Relaxed surfaces of Fe7Ni5 (P4/mmm)

Miller indices refer to the conventional cell with roughly a = 3.6 Å, c = 10.7 Å. A slab's termination, or an adsorbate's site, needn't be the most stable one. Unless it was free, the lattice is the bulk crystal's, which may come from another functional.

A (103) slab (35 Fe and 25 Ni atoms, net moment 119.8 μB), relaxed in r2SCAN with the first 24 atoms held:
60
Lattice="3.5301 0 0 0 15.1947 0 0 0 25.6443" pbc="T T F"
Ni 0 0.259 10.896
Fe 0 2.763 10.867
Fe 0 5.353 10.924
Fe 0 12.95 10.924
Fe 0 7.944 10.98
Ni 0 10.447 10.952
Fe 1.765 1.532 12.133
Ni 1.765 4.123 12.189
Fe 1.765 6.713 12.246
Ni 1.765 9.209 12.21
Fe 1.765 11.72 12.189
Ni 1.765 14.232 12.169
Fe 0 0.302 13.399
Ni 0 12.994 13.427
Fe 0 2.893 13.455
Fe 0 5.483 13.511
Ni 0 7.986 13.483
Fe 0 10.49 13.455
Ni 1.765 1.662 14.721
Ni 1.765 6.748 14.741
Fe 1.765 9.26 14.721
Ni 1.765 11.771 14.7
Fe 1.765 14.267 14.664
Fe 1.765 4.253 14.777
Fe 1.765 6.568 7.059
Fe 1.765 1.569 7.183
Ni 1.765 4.096 7.249
Ni 1.765 9.073 7.336
Fe 1.765 11.688 7.252
Ni 1.765 14.219 7.271
Ni 0 2.726 8.29
Fe 0 5.256 8.337
Fe 0 0.223 8.378
Fe 0 7.77 8.355
Fe 0 10.403 8.416
Ni 0 12.899 8.351
Ni 1.765 1.5 9.609
Fe 1.765 3.992 9.638
Ni 1.765 6.582 9.663
Fe 1.765 9.16 9.74
Ni 1.765 11.668 9.661
Fe 1.765 14.175 9.677
Fe 0 13.053 15.915
Fe 0 0.435 15.962
Fe 0 3.037 16.006
Ni 0 5.532 16.039
Fe 0 8.034 15.96
Ni 0 10.53 15.978
Fe 1.765 11.788 17.194
Fe 1.765 1.798 17.266
Ni 1.765 4.311 17.332
Fe 1.765 6.795 17.257
Ni 1.765 9.299 17.293
Ni 1.765 14.385 17.364
Fe 0 0.518 18.43
Ni 0 2.997 18.392
Ni 0 7.963 18.372
Fe 0 10.447 18.388
Fe 0 13.088 18.356
Fe 0 5.45 18.473

A (112) slab (35 Fe and 25 Ni atoms, net moment 119.4 μB), relaxed in r2SCAN:
60
Lattice="4.9923 0 0 0 11.9853 0 0 0 25.4866" pbc="T T F"
Fe 3.728 4.368 7.262
Ni 0.013 2.24 7.521
Ni 2.485 2.218 7.517
Fe 1.257 0.105 7.891
Fe 3.76 0.126 7.9
Fe 0.001 9.865 8.277
Ni 2.504 9.9 8.318
Fe 1.249 7.665 8.528
Fe 3.759 7.654 8.486
Ni 0.006 5.572 8.896
Ni 2.49 5.577 8.895
Fe 1.254 3.449 9.209
Fe 3.742 3.373 9.35
Ni 0.011 1.242 9.741
Ni 2.49 1.227 9.735
Fe 1.248 11.089 10.189
Fe 3.746 11.099 10.198
Fe 2.507 8.825 10.494
Ni 4.991 8.854 10.484
Fe 1.238 6.619 10.814
Fe 3.742 6.608 10.786
Ni 0.003 4.471 11.17
Ni 2.485 4.488 11.176
Fe 1.246 2.349 11.592
Fe 3.743 2.338 11.603
Ni 0.001 0.207 12.029
Ni 2.491 0.222 12.036
Fe 1.24 10.061 12.427
Fe 3.739 10.07 12.44
Ni 2.489 7.826 12.743
Fe 4.973 7.826 12.743
Fe 3.739 5.583 13.047
Fe 1.24 5.592 13.06
Ni 2.491 3.446 13.45
Ni 0.001 3.46 13.458
Fe 1.246 1.319 13.895
Fe 3.743 1.33 13.883
Ni 0.003 11.181 14.316
Ni 2.485 11.165 14.31
Fe 1.238 9.034 14.672
Fe 3.742 9.045 14.7
Fe 2.507 6.828 14.993
Ni 4.991 6.799 15.002
Fe 1.248 4.564 15.297
Fe 3.746 4.554 15.288
Ni 0.011 2.425 15.746
Ni 2.49 2.441 15.752
Fe 3.742 0.294 16.136
Fe 1.254 0.218 16.277
Ni 0.006 10.081 16.591
Ni 2.49 10.076 16.591
Fe 1.249 7.988 16.959
Fe 3.759 7.999 17
Fe 0.001 5.788 17.209
Ni 2.504 5.753 17.169
Fe 3.76 3.541 17.587
Fe 1.257 3.562 17.595
Ni 0.013 1.427 17.966
Ni 2.485 1.449 17.969
Fe 3.728 11.285 18.225

A (111) slab (35 Fe and 25 Ni atoms, net moment 119.6 μB), relaxed in r2SCAN with the first 20 atoms held:
60
Lattice="4.9923 0 0 2.4962 11.1783 0 0 0 25.5127" pbc="T T F"
Fe 1.248 3.917 11.143
Fe 3.744 3.917 11.143
Ni 2.496 9.506 11.143
Fe 4.992 9.506 11.143
Fe 3.744 7.378 11.936
Fe 6.24 7.378 11.936
Ni 2.496 1.907 11.963
Ni 4.992 1.896 11.961
Ni 2.496 5.369 12.756
Ni 4.992 5.38 12.759
Fe 3.744 11.076 12.783
Fe 6.24 11.076 12.783
Fe 1.248 3.36 13.576
Fe 3.744 3.36 13.576
Fe 2.496 8.949 13.576
Ni 4.992 8.949 13.576
Ni 2.496 1.339 14.394
Ni 4.992 1.35 14.396
Fe 3.744 6.821 14.369
Fe 6.24 6.821 14.369
Ni 2.496 2.984 7.165
Ni 4.992 3.008 7.164
Fe 3.735 8.559 7.217
Fe 6.25 8.559 7.217
Ni 2.496 6.51 7.904
Ni 4.992 6.538 7.892
Fe 1.236 1.003 7.954
Fe 3.757 1.003 7.954
Fe 1.25 4.517 8.613
Fe 3.743 4.517 8.613
Ni 4.992 10.123 8.621
Fe 2.496 10.094 8.76
Ni 2.496 2.488 9.519
Ni 4.992 2.507 9.523
Fe 3.748 7.935 9.514
Fe 6.237 7.935 9.514
Ni 2.496 5.91 10.308
Ni 4.992 5.893 10.299
Fe 1.252 0.463 10.364
Fe 3.74 0.463 10.364
Ni 2.496 4.834 15.197
Ni 4.992 4.828 15.204
Fe 3.743 10.512 15.216
Fe 6.242 10.512 15.216
Fe 4.992 8.379 15.934
Fe 1.249 2.806 16.018
Fe 3.743 2.806 16.018
Ni 2.496 8.359 16.015
Fe 3.732 6.198 16.844
Fe 6.253 6.198 16.844
Ni 2.496 0.76 16.873
Ni 4.992 0.754 16.863
Ni 2.496 4.237 17.629
Ni 4.992 4.245 17.633
Fe 3.722 9.981 17.626
Fe 6.263 9.981 17.626
Ni 4.992 7.883 18.181
Fe 1.246 2.231 18.33
Fe 3.746 2.231 18.33
Fe 2.496 7.828 18.323

A (110) slab (35 Fe and 25 Ni atoms, net moment 119.9 μB), relaxed in r2SCAN with the first 24 atoms held:
60
Lattice="4.9923 0 0 0 10.896 0 0 0 25.3728" pbc="T T F"
Fe 1.248 1.897 10.814
Fe 3.744 1.897 10.814
Fe 1.248 5.448 10.814
Fe 3.744 5.448 10.814
Fe 1.248 8.999 10.814
Fe 3.744 8.999 10.814
Ni 0 0 12.062
Fe 2.496 0 12.062
Ni 0 3.661 12.062
Ni 2.496 3.672 12.062
Ni 0 7.235 12.062
Ni 2.496 7.224 12.062
Fe 1.248 1.897 13.31
Fe 3.744 1.897 13.31
Fe 1.248 5.448 13.31
Fe 3.744 5.448 13.31
Fe 1.248 8.999 13.31
Fe 3.744 8.999 13.31
Fe 0 0 14.559
Ni 2.496 0 14.559
Ni 0 3.672 14.559
Ni 2.496 3.661 14.559
Ni 0 7.224 14.559
Ni 2.496 7.235 14.559
Ni 0 3.674 7.114
Ni 2.496 3.684 7.118
Ni 0 7.223 7.114
Ni 2.496 7.212 7.118
Fe 2.496 0 7.174
Ni 0 0 7.324
Fe 1.251 5.448 8.241
Fe 3.741 5.448 8.241
Fe 1.258 1.937 8.275
Fe 3.734 1.937 8.275
Fe 1.258 8.959 8.275
Fe 3.734 8.959 8.275
Fe 0 0 9.627
Ni 2.496 0 9.554
Ni 0 3.684 9.552
Ni 2.496 3.675 9.558
Ni 0 7.212 9.552
Ni 2.496 7.221 9.558
Fe 1.246 1.902 15.791
Fe 3.746 1.902 15.791
Fe 1.25 5.448 15.814
Fe 3.743 5.448 15.814
Fe 1.246 8.994 15.791
Fe 3.746 8.994 15.791
Fe 2.496 0 16.974
Ni 0 0 17.144
Ni 0 3.644 17.12
Ni 2.496 3.662 17.114
Ni 2.496 7.234 17.114
Ni 0 7.252 17.12
Fe 1.26 1.837 18.169
Fe 3.732 1.837 18.169
Fe 1.246 5.448 18.194
Fe 3.746 5.448 18.194
Fe 1.26 9.06 18.169
Fe 3.732 9.06 18.169

A (111) slab (35 Fe and 25 Ni atoms, net moment 119.9 μB), relaxed in r2SCAN:
60
Lattice="4.9923 0 0 2.4962 11.1783 0 0 0 25.5126" pbc="T T F"
Ni 2.496 6.463 7.126
Ni 4.992 6.466 7.116
Fe 1.238 0.949 7.237
Fe 3.754 0.949 7.237
Fe 1.252 4.491 7.893
Fe 3.74 4.491 7.893
Fe 2.496 9.982 7.922
Ni 4.992 10.041 7.96
Ni 2.496 2.484 8.645
Fe 3.748 7.917 8.623
Fe 6.236 7.917 8.623
Ni 4.992 2.509 8.656
Fe 1.238 0.461 9.54
Fe 3.754 0.461 9.54
Ni 2.496 5.944 9.504
Ni 4.992 5.946 9.495
Fe 1.247 3.916 10.332
Fe 3.745 3.916 10.332
Ni 2.496 9.493 10.309
Fe 4.992 9.477 10.319
Ni 2.496 1.908 11.134
Ni 4.992 1.898 11.132
Fe 3.739 7.383 11.126
Fe 6.246 7.383 11.126
Ni 2.496 5.374 11.939
Ni 4.992 5.391 11.937
Fe 3.743 11.068 11.956
Fe 6.242 11.068 11.956
Fe 1.248 3.36 12.756
Fe 3.744 3.36 12.756
Fe 2.496 8.949 12.756
Ni 4.992 8.949 12.756
Ni 2.496 1.328 13.576
Ni 4.992 1.345 13.574
Fe 3.743 6.83 13.557
Fe 6.242 6.83 13.557
Ni 2.496 4.821 14.38
Ni 4.992 4.811 14.378
Fe 3.739 10.514 14.387
Fe 6.246 10.514 14.387
Fe 1.249 2.803 15.181
Fe 3.743 2.803 15.181
Ni 2.496 8.405 15.204
Fe 4.992 8.421 15.194
Ni 2.496 0.773 16.017
Ni 4.992 0.775 16.008
Fe 3.735 6.258 15.972
Fe 6.25 6.258 15.972
Ni 2.496 4.21 16.857
Ni 4.992 4.235 16.868
Fe 3.748 9.98 16.89
Fe 6.236 9.98 16.89
Fe 1.244 2.228 17.62
Fe 3.749 2.228 17.62
Fe 2.496 7.916 17.591
Ni 4.992 7.856 17.553
Fe 3.734 5.77 18.276
Fe 6.251 5.77 18.276
Ni 2.496 0.253 18.396
Ni 4.992 0.256 18.387

A (201) slab (42 Fe and 30 Ni atoms, net moment 144.9 μB), relaxed in r2SCAN with the first 26 atoms held:
72
Lattice="3.5301 0 0 0 22.0762 0 0 0 24.5941" pbc="T T F"
Fe 1.765 1.308 10.555
Fe 0 12.346 10.555
Ni 0 3.06 10.839
Ni 1.765 14.088 10.837
Fe 1.765 4.813 11.123
Fe 0 15.852 11.123
Ni 0 6.566 11.406
Ni 1.765 17.615 11.408
Fe 1.765 8.319 11.69
Fe 0 19.357 11.69
Fe 0 10.191 11.994
Ni 1.765 21.229 11.994
Fe 0 1.026 12.297
Fe 1.765 12.064 12.297
Ni 1.765 2.767 12.579
Ni 0 13.816 12.581
Fe 0 4.531 12.865
Fe 1.765 15.569 12.865
Ni 0 17.322 13.149
Ni 1.765 6.295 13.151
Fe 0 8.037 13.433
Fe 1.765 19.075 13.433
Ni 1.765 9.909 13.736
Fe 0 20.947 13.736
Fe 1.765 0.744 14.039
Fe 0 11.782 14.039
Fe 1.765 2.07 7.11
Ni 0 3.66 7.442
Ni 1.765 14.735 7.474
Fe 1.765 5.419 7.561
Fe 0 16.498 7.713
Ni 0 7.148 7.978
Ni 1.765 18.204 7.969
Fe 1.765 8.885 8.226
Fe 0 20.014 8.181
Fe 0 10.755 8.471
Ni 1.765 21.843 8.508
Fe 0 1.533 8.766
Fe 1.765 12.627 8.781
Ni 0 14.343 9.043
Ni 1.765 3.338 9.108
Fe 0 5.112 9.391
Fe 1.765 16.156 9.405
Ni 1.765 6.859 9.655
Ni 0 17.936 9.665
Fe 1.765 19.669 9.941
Fe 0 8.62 9.965
Ni 1.765 10.49 10.247
Fe 0 21.504 10.259
Ni 0 2.503 14.343
Ni 1.765 13.522 14.35
Fe 1.765 4.25 14.604
Fe 0 15.253 14.612
Ni 0 5.991 14.907
Ni 1.765 17.017 14.884
Fe 1.765 7.725 15.161
Fe 0 18.752 15.158
Fe 0 9.62 15.408
Ni 1.765 20.676 15.519
Fe 0 0.525 15.803
Fe 1.765 11.531 15.829
Ni 1.765 2.263 16.024
Ni 0 13.209 16.096
Fe 0 4.01 16.431
Fe 1.765 14.998 16.412
Ni 1.765 5.72 16.588
Ni 0 16.709 16.574
Fe 1.765 18.327 16.922
Fe 0 7.467 16.969
Fe 0 20.249 16.997
Ni 1.765 9.269 17.069
Fe 0 10.903 17.429

A (201) slab (42 Fe and 30 Ni atoms, net moment 145 μB), relaxed in r2SCAN with the first 28 atoms held:
72
Lattice="3.5301 0 0 0 22.0762 0 0 0 24.2907" pbc="T T F"
Fe 0 10.191 10.251
Ni 1.765 21.229 10.251
Fe 0 1.026 10.555
Fe 1.765 12.064 10.555
Ni 1.765 2.767 10.837
Ni 0 13.816 10.839
Fe 0 4.531 11.123
Fe 1.765 15.569 11.123
Ni 1.765 6.295 11.408
Ni 0 17.322 11.406
Fe 0 8.037 11.69
Fe 1.765 19.075 11.69
Ni 1.765 9.909 11.994
Fe 0 20.947 11.994
Fe 1.765 0.744 12.297
Fe 0 11.782 12.297
Ni 0 2.496 12.581
Ni 1.765 13.523 12.579
Fe 1.765 4.249 12.865
Fe 0 15.287 12.865
Ni 0 6.002 13.149
Ni 1.765 17.051 13.151
Fe 1.765 7.754 13.433
Fe 0 18.792 13.433
Fe 0 9.627 13.736
Ni 1.765 20.665 13.736
Fe 0 0.461 14.039
Fe 1.765 11.499 14.039
Fe 0 1.837 7.099
Fe 1.765 12.814 7.12
Ni 0 14.413 7.436
Ni 1.765 3.409 7.453
Fe 0 5.139 7.55
Fe 1.765 16.186 7.552
Ni 1.765 6.851 7.966
Ni 0 17.89 7.97
Fe 0 8.634 8.195
Fe 1.765 19.594 8.19
Ni 1.765 10.524 8.514
Fe 0 21.516 8.492
Fe 1.765 1.248 8.75
Fe 0 12.296 8.771
Ni 0 3.073 9.113
Ni 1.765 14.1 9.106
Fe 1.765 4.836 9.404
Fe 0 15.864 9.388
Ni 0 6.576 9.644
Ni 1.765 17.612 9.656
Fe 1.765 8.333 9.936
Fe 0 19.371 9.952
Ni 1.765 2.184 14.342
Ni 0 13.264 14.344
Fe 0 3.939 14.6
Fe 1.765 15 14.598
Ni 1.765 5.692 14.882
Ni 0 16.72 14.883
Fe 1.765 18.514 15.144
Fe 0 7.43 15.167
Ni 1.765 9.355 15.519
Fe 0 20.464 15.468
Fe 0 11.297 15.806
Fe 1.765 0.242 15.937
Ni 0 1.947 16.026
Ni 1.765 13.03 16.026
Fe 1.765 3.674 16.447
Fe 0 14.763 16.464
Ni 0 5.377 16.568
Ni 1.765 16.483 16.573
Fe 0 18.175 16.832
Fe 1.765 6.994 16.916
Fe 0 8.962 16.981
Ni 1.765 20.052 17.012

A (102) slab (28 Fe and 20 Ni atoms, net moment 95.9 μB), relaxed in r2SCAN with the first 20 atoms held:
48
Lattice="3.5301 0 0 0 12.9835 0 0 0 25.5405" pbc="T T F"
Ni 1.765 2.113 10.542
Fe 0 8.512 10.482
Ni 0 6.062 10.998
Fe 1.765 12.656 11.064
Fe 0 3.612 11.514
Ni 1.765 10.104 11.514
Ni 0 1.162 12.029
Fe 1.765 7.552 11.964
Ni 1.765 5.112 12.486
Fe 0 11.696 12.545
Fe 1.765 2.652 12.995
Fe 0 9.144 12.995
Fe 0 6.592 13.445
Ni 1.765 0.193 13.505
Ni 0 4.143 13.961
Fe 1.765 10.736 14.027
Fe 0 1.693 14.476
Ni 1.765 8.184 14.476
Fe 1.765 5.633 14.926
Ni 0 12.226 14.992
Fe 1.765 6.743 7.163
Fe 0 0.178 7.275
Ni 1.765 4.185 7.668
Fe 0 10.5 7.695
Fe 1.765 1.736 8.13
Ni 0 8.042 8.061
Fe 0 5.564 8.514
Ni 1.765 12.035 8.452
Ni 0 3.088 8.997
Fe 1.765 9.465 9.014
Ni 1.765 7.024 9.517
Fe 0 0.622 9.609
Fe 1.765 4.567 10.05
Fe 0 11.067 10.061
Ni 1.765 3.194 15.467
Fe 0 9.777 15.482
Fe 1.765 0.725 15.919
Fe 0 7.25 15.904
Fe 0 4.706 16.45
Ni 1.765 11.257 16.533
Ni 0 2.22 16.979
Fe 1.765 8.758 17.014
Ni 1.765 6.163 17.38
Fe 0 12.629 17.432
Fe 1.765 3.667 17.823
Ni 0 10.145 17.835
Ni 1.765 1.18 18.231
Fe 0 7.497 18.292

A (110) slab (35 Fe and 25 Ni atoms, net moment 119.6 μB), relaxed in r2SCAN with the first 18 atoms held:
60
Lattice="4.9923 0 0 0 10.896 0 0 0 26.6208" pbc="T T F"
Ni 0 0 12.062
Fe 2.496 0 12.062
Ni 0 3.661 12.062
Ni 2.496 3.672 12.062
Ni 0 7.235 12.062
Ni 2.496 7.224 12.062
Fe 1.248 1.897 13.31
Fe 3.744 1.897 13.31
Fe 1.248 5.448 13.31
Fe 3.744 5.448 13.31
Fe 1.248 8.999 13.31
Fe 3.744 8.999 13.31
Fe 0 0 14.559
Ni 2.496 0 14.559
Ni 0 3.672 14.559
Ni 2.496 3.661 14.559
Ni 0 7.224 14.559
Ni 2.496 7.235 14.559
Ni 0 7.219 7.143
Ni 2.496 7.213 7.149
Fe 2.496 10.871 7.236
Ni 0 0 7.381
Fe 1.267 1.948 8.348
Fe 3.725 1.948 8.348
Fe 1.25 5.447 8.307
Fe 3.742 5.447 8.307
Fe 1.254 8.948 8.327
Fe 3.738 8.948 8.327
Ni 0 3.7 9.502
Ni 2.496 3.691 9.513
Ni 0 7.207 9.57
Ni 2.496 7.209 9.578
Ni 2.496 10.89 9.583
Fe 0 10.894 9.665
Fe 1.25 1.917 10.802
Fe 3.743 1.917 10.802
Fe 1.247 5.439 10.83
Fe 3.745 5.439 10.83
Fe 1.254 8.993 10.832
Fe 3.739 8.993 10.832
Fe 1.244 1.883 15.784
Fe 3.748 1.883 15.784
Fe 1.248 5.458 15.792
Fe 3.744 5.458 15.792
Fe 1.249 8.993 15.801
Fe 3.744 8.993 15.801
Fe 2.496 0.017 17.023
Ni 0 3.657 17.038
Ni 2.496 3.673 17.04
Ni 0 7.227 17.121
Ni 2.496 7.203 17.117
Ni 0 0.003 17.152
Fe 1.257 1.875 18.242
Fe 3.736 1.875 18.242
Fe 1.26 9.035 18.174
Fe 3.732 9.035 18.174
Fe 1.242 5.43 18.286
Fe 3.75 5.43 18.286
Ni 0 3.635 19.44
Ni 2.496 3.66 19.45

A (101) slab (28 Fe and 20 Ni atoms, net moment 95.4 μB), relaxed in r2SCAN with the first 18 atoms held:
48
Lattice="3.5301 0 0 0 11.4536 0 0 0 27.5731" pbc="T T F"
Fe 0 8.017 11.523
Ni 0 2.405 11.56
Fe 1.765 4.095 12.107
Ni 1.765 9.822 12.107
Fe 0 0.173 12.692
Ni 0 5.784 12.655
Ni 1.765 1.851 13.236
Fe 1.765 7.473 13.202
Fe 0 3.551 13.787
Fe 0 9.278 13.787
Ni 1.765 5.251 14.337
Fe 1.765 11.082 14.371
Ni 0 1.317 14.918
Fe 0 6.929 14.881
Fe 1.765 3.007 15.466
Ni 1.765 8.734 15.466
Ni 0 4.696 16.013
Fe 0 10.538 16.05
Fe 0 0.224 7.24
Fe 1.765 1.988 7.665
Ni 1.765 7.566 7.742
Ni 0 3.54 8.261
Fe 0 9.195 8.299
Fe 1.765 5.229 8.626
Ni 1.765 10.912 8.655
Ni 0 6.867 9.237
Fe 0 1.299 9.351
Ni 1.765 2.985 9.888
Fe 1.765 8.586 9.914
Fe 0 4.664 10.434
Fe 0 10.39 10.455
Ni 1.765 6.329 10.949
Fe 1.765 0.719 11
Ni 1.765 0.758 16.605
Fe 1.765 6.395 16.569
Fe 0 8.2 17.136
Fe 0 2.45 17.156
Ni 1.765 4.172 17.704
Fe 1.765 9.96 17.715
Ni 0 0.186 18.27
Fe 0 5.897 18.296
Ni 1.765 7.604 18.83
Fe 1.765 1.928 18.863
Ni 0 3.585 19.382
Fe 0 9.327 19.418
Fe 1.765 5.169 19.843
Ni 1.765 11.082 19.873
Fe 0 1.199 20.403

A (101) slab (28 Fe and 20 Ni atoms, net moment 95.3 μB), relaxed in r2SCAN with the first 18 atoms held:
48
Lattice="3.5301 0 0 0 11.4536 0 0 0 27.0223" pbc="T T F"
Fe 1.765 11.082 11.013
Fe 0 6.929 11.523
Ni 0 1.317 11.56
Fe 1.765 3.007 12.107
Ni 1.765 8.734 12.107
Ni 0 4.696 12.655
Fe 0 10.538 12.692
Ni 1.765 0.763 13.236
Fe 1.765 6.385 13.202
Fe 0 2.463 13.787
Fe 0 8.19 13.787
Ni 1.765 4.163 14.337
Fe 1.765 9.994 14.371
Ni 0 0.229 14.918
Fe 0 5.841 14.881
Fe 1.765 1.919 15.466
Ni 1.765 7.646 15.466
Ni 0 3.608 16.013
Fe 0 4.733 7.158
Fe 0 10.481 7.292
Fe 1.765 0.901 7.671
Ni 1.765 6.305 7.674
Fe 0 7.989 8.127
Ni 0 2.445 8.195
Fe 1.765 4.075 8.722
Ni 1.765 9.833 8.692
Fe 0 0.205 9.347
Ni 0 5.803 9.298
Fe 1.765 7.499 9.84
Ni 1.765 1.862 9.88
Fe 0 3.566 10.426
Fe 0 9.274 10.418
Ni 1.765 5.262 10.973
Fe 0 9.475 16.05
Fe 1.765 5.284 16.561
Ni 1.765 11.153 16.633
Fe 0 1.359 17.15
Fe 0 7.089 17.084
Ni 1.765 3.052 17.688
Fe 1.765 8.88 17.658
Fe 0 4.803 18.273
Ni 0 10.606 18.35
Ni 1.765 6.505 18.812
Fe 1.765 0.782 18.955
Fe 0 8.182 19.243
Ni 0 2.525 19.297
Fe 1.765 4.087 19.824
Ni 1.765 9.879 19.801
